Relaxed crystal structures

Ba6SnO2 (C2/m), relaxed in r2SCAN+rVV10:
{"group": "C2/m", "cell": {"a": 15.13, "b": 5.637, "c": 10.974, "beta": 128.05}, "sites": [["Ba", "4i", 0.009, 0, 0.3221], ["Ba", "4i", 0.2871, 0, 0.1337], ["Ba", "4i", 0.3363, 0, 0.7799], ["Sn", "2a", 0, 0, 0], ["O", "4i", 0.1989, 0, 0.8437]]}

SrEu2Zn (P4/mmm), relaxed in r2SCAN+rVV10:
{"group": "P4/mmm", "cell": {"a": 3.815, "c": 9.937}, "sites": [["Sr", "1a", 0, 0, 0], ["Eu", "2h", 0.5, 0.5, 0.3234], ["Zn", "1b", 0, 0, 0.5]]}

SrEu2Zn (Cmcm), relaxed in r2SCAN+rVV10:
{"group": "Cmcm", "cell": {"a": 4.364, "b": 13.087, "c": 10.19}, "sites": [["Eu", "8f", 0, 0.1488, 0.0576], ["Sr", "4c", 0, 0.4398, 0.25], ["Zn", "4c", 0, 0.7448, 0.25]]}

Sr3Zn (P4/mmm), relaxed in r2SCAN+rVV10:
{"group": "P4/mmm", "cell": {"a": 3.977, "c": 10.388}, "sites": [["Sr", "1a", 0, 0, 0], ["Sr", "2h", 0.5, 0.5, 0.3217], ["Zn", "1b", 0, 0, 0.5]]}

FeCo5 (Cmmm), relaxed in r2SCAN+rVV10:
{"group": "Cmmm", "cell": {"a": 3.497, "b": 10.649, "c": 3.505}, "sites": [["Fe", "2a", 0, 0, 0], ["Co", "2c", 0.5, 0, 0.5], ["Co", "4i", 0, 0.3293, 0], ["Co", "4j", 0, 0.1695, 0.5]]}

FeCo5 (P-3m1), relaxed in r2SCAN+rVV10:
{"group": "P-3m1", "cell": {"a": 3.958, "c": 4.861}, "sites": [["Fe", "1a", 0, 0, 0], ["Co", "1b", 0, 0, 0.5], ["Co", "2d", "1/3", "2/3", 0.1654], ["Co", "2d", "1/3", "2/3", 0.6614]]}

ZrCoGa (P-62m), relaxed in r2SCAN+rVV10:
{"group": "P-62m", "cell": {"a": 6.985, "c": 3.265}, "sites": [["Zr", "3f", 0.3997, 0, 0], ["Co", "1a", 0, 0, 0], ["Co", "2d", "1/3", "2/3", 0.5], ["Ga", "3g", 0.7347, 0, 0.5]]}

Co5B2P (I4/mcm), relaxed in r2SCAN+rVV10:
{"group": "I4/mcm", "cell": {"a": 5.413, "c": 9.877}, "sites": [["Co", "4c", 0, 0, 0], ["Co", "16l", 0.1645, 0.6645, 0.1405], ["B", "8h", 0.3771, 0.8771, 0], ["P", "4a", 0, 0, 0.25]]}

CaMnC (P42/nnm), relaxed in r2SCAN+rVV10:
{"group": "P4_2/nnm", "origin": 2, "cell": {"a": 5.391, "c": 7.134}, "sites": [["Ca", "4c", 0.25, 0.25, 0.25], ["Mn", "4g", 0.75, 0.25, 0.0227], ["C", "4e", 0, 0, 0.5]]}
